Relaxed structures: Fm-3m Cu(100) on Pm-3m KNiF3(100)

5 cells of Cu(100) on 1 of KNiF3(100), with [031] along [011]; the film is strained by −0.4% and −0.4% in the plane and +0.6% along its normal. The learned potential PET-MAD placed the film on the substrate, for up to three pairs of terminations. DFT then relaxed up to 6 Å on each side of the interface, with the rest of the substrate held and the rest of the film rigid, and the same atoms of each slab alone.

The interface (Cu35F30K10Ni10), relaxed in r2SCAN+rVV10:
85
Lattice="5.62 0 0 0 5.62 0 0 0 44.8" pbc="T T F"
K 2.814 0.005 7.049
F 5.616 0.002 6.964
F 2.809 2.811 6.965
K 0 2.812 7.05
Ni 5.619 0.001 8.936
Ni 2.81 2.811 8.937
F 1.404 1.406 8.955
F 4.213 1.405 8.955
F 1.404 4.216 8.954
F 4.215 4.215 8.956
F 0 0.001 10.923
K 2.808 0.002 10.937
F 2.808 2.811 10.924
K 5.618 2.811 10.939
Ni 0 0 12.902
F 1.405 1.405 12.902
F 4.215 1.405 12.902
Ni 2.81 2.81 12.902
F 1.405 4.215 12.902
F 4.215 4.215 12.902
F 0 0 14.889
K 2.81 0 14.889
K 0 2.81 14.889
F 2.81 2.81 14.889
Ni 0 0 16.876
F 1.405 1.405 16.876
F 4.215 1.405 16.876
Ni 2.81 2.81 16.876
F 1.405 4.215 16.876
F 4.215 4.215 16.876
F 0 0 18.863
K 2.81 0 18.863
K 0 2.81 18.863
F 2.81 2.81 18.863
F 1.405 1.408 20.868
F 4.213 1.402 20.869
Ni 2.812 2.81 20.877
F 1.411 4.217 20.866
F 4.219 4.211 20.866
Ni 0.002 5.619 20.871
K 0.005 2.809 22.842
K 2.814 5.619 22.843
F 2.813 2.813 22.898
F 0.003 5.615 22.88
Ni 0.004 0.001 24.925
F 1.608 1.21 24.884
F 4.413 1.604 24.883
F 1.213 4.015 24.893
F 4.018 4.41 24.893
Ni 2.814 2.808 24.958
Cu 2.208 1.149 27.115
Cu 4.504 2.202 27.114
Cu 1.151 3.445 27.113
Cu 3.45 4.502 27.112
Cu 0.019 0.015 27.352
Cu 3.913 0.582 28.935
Cu 0.586 1.742 28.935
Cu 2.829 2.826 28.875
Cu 5.072 3.909 28.934
Cu 1.746 5.067 28.935
Cu 0.02 0.015 30.707
Cu 2.259 1.149 30.727
Cu 4.505 2.255 30.727
Cu 1.153 3.395 30.727
Cu 3.399 4.502 30.727
Cu 3.953 0.577 32.514
Cu 0.581 1.701 32.514
Cu 2.829 2.825 32.514
Cu 5.077 3.949 32.514
Cu 1.705 5.073 32.514
Cu 0.02 0.017 34.278
Cu 2.268 1.141 34.278
Cu 4.516 2.265 34.278
Cu 1.143 3.389 34.278
Cu 3.392 4.513 34.278
Cu 3.952 0.577 36.065
Cu 0.58 1.701 36.065
Cu 2.828 2.825 36.065
Cu 5.075 3.949 36.065
Cu 1.704 5.073 36.065
Cu 0.017 0.015 37.793
Cu 2.265 1.139 37.793
Cu 4.513 2.263 37.793
Cu 1.141 3.387 37.793
Cu 3.389 4.511 37.793

The strained slab of Fm-3m Cu(100) alone (Cu35), relaxed in r2SCAN+rVV10:
35
Lattice="5.62 0 0 0 5.62 0 0 0 24" pbc="T T F"
Cu 0.023 0.015 6.687
Cu 2.27 1.139 6.687
Cu 4.519 2.263 6.687
Cu 1.146 3.388 6.687
Cu 3.395 4.512 6.687
Cu 3.957 0.578 8.425
Cu 0.585 1.701 8.425
Cu 2.833 2.825 8.425
Cu 5.081 3.949 8.425
Cu 1.709 5.073 8.425
Cu 0.023 0.015 10.214
Cu 2.271 1.139 10.215
Cu 4.519 2.263 10.214
Cu 1.147 3.387 10.214
Cu 3.395 4.511 10.214
Cu 3.958 0.577 12.001
Cu 0.586 1.701 12.001
Cu 2.833 2.825 12.001
Cu 5.082 3.949 12.001
Cu 1.71 5.073 12.001
Cu 0.024 0.016 13.766
Cu 2.272 1.14 13.766
Cu 4.52 2.264 13.766
Cu 1.148 3.388 13.766
Cu 3.396 4.512 13.766
Cu 3.956 0.577 15.553
Cu 0.584 1.701 15.553
Cu 2.832 2.825 15.553
Cu 5.08 3.949 15.553
Cu 1.708 5.073 15.553
Cu 0.021 0.015 17.281
Cu 2.269 1.139 17.281
Cu 4.517 2.263 17.281
Cu 1.145 3.387 17.281
Cu 3.393 4.511 17.281

The interface (Cu35F30K10Ni10), relaxed in r2SCAN+rVV10:
85
Lattice="5.62 0 0 0 5.62 0 0 0 44.8" pbc="T T F"
F 1.404 1.408 6.832
F 4.214 1.406 6.83
F 1.404 4.216 6.831
F 4.214 4.218 6.833
Ni 0 0.002 6.943
Ni 2.811 2.812 6.942
K 2.813 0.002 8.819
K 0 2.815 8.821
F 0 0.001 8.877
F 2.808 2.811 8.877
F 1.404 1.407 10.843
F 4.213 1.404 10.843
F 1.406 4.214 10.842
F 4.215 4.213 10.844
Ni 0 0 10.852
Ni 2.811 2.81 10.853
F 0 0 12.824
K 2.81 0 12.824
K 0 2.81 12.824
F 2.81 2.81 12.824
Ni 0 0 14.811
F 1.405 1.405 14.811
F 4.215 1.405 14.811
Ni 2.81 2.81 14.811
F 1.405 4.215 14.811
F 4.215 4.215 14.811
F 0 0 16.798
K 2.81 0 16.798
K 0 2.81 16.798
F 2.81 2.81 16.798
Ni 0 0 18.785
F 1.405 1.405 18.785
F 4.215 1.405 18.785
Ni 2.81 2.81 18.785
F 1.405 4.215 18.785
F 4.215 4.215 18.785
K 2.813 0.002 20.742
K 0.001 2.812 20.741
F 5.618 0 20.771
F 2.816 2.813 20.766
F 1.406 1.404 22.711
F 4.223 1.405 22.722
F 1.405 4.221 22.715
F 4.222 4.222 22.727
Ni 0.005 0.004 22.772
Ni 2.813 2.812 22.756
K 2.813 0.002 24.536
K 0.006 2.814 24.537
F 2.802 2.808 24.711
F 0.022 0.012 24.789
Cu 0.112 0.068 27.246
Cu 2.376 1.204 27.455
Cu 4.605 2.326 27.47
Cu 1.253 3.433 27.451
Cu 3.484 4.555 27.464
Cu 0.672 1.734 29.145
Cu 5.191 4.024 29.148
Cu 1.783 5.139 29.143
Cu 4.072 0.62 29.15
Cu 2.926 2.88 29.191
Cu 2.369 1.188 30.943
Cu 4.62 2.319 30.943
Cu 1.239 3.44 30.943
Cu 3.49 4.569 30.943
Cu 0.12 0.07 30.95
Cu 4.054 0.631 32.735
Cu 0.682 1.755 32.735
Cu 2.93 2.879 32.735
Cu 5.178 4.003 32.735
Cu 1.806 5.127 32.735
Cu 0.12 0.071 34.5
Cu 2.368 1.195 34.5
Cu 4.616 2.319 34.5
Cu 1.244 3.443 34.5
Cu 3.492 4.567 34.5
Cu 4.052 0.631 36.287
Cu 0.68 1.755 36.287
Cu 2.928 2.879 36.287
Cu 5.176 4.003 36.287
Cu 1.804 5.127 36.287
Cu 0.117 0.069 38.015
Cu 2.365 1.193 38.015
Cu 4.613 2.317 38.015
Cu 1.241 3.441 38.015
Cu 3.489 4.565 38.015
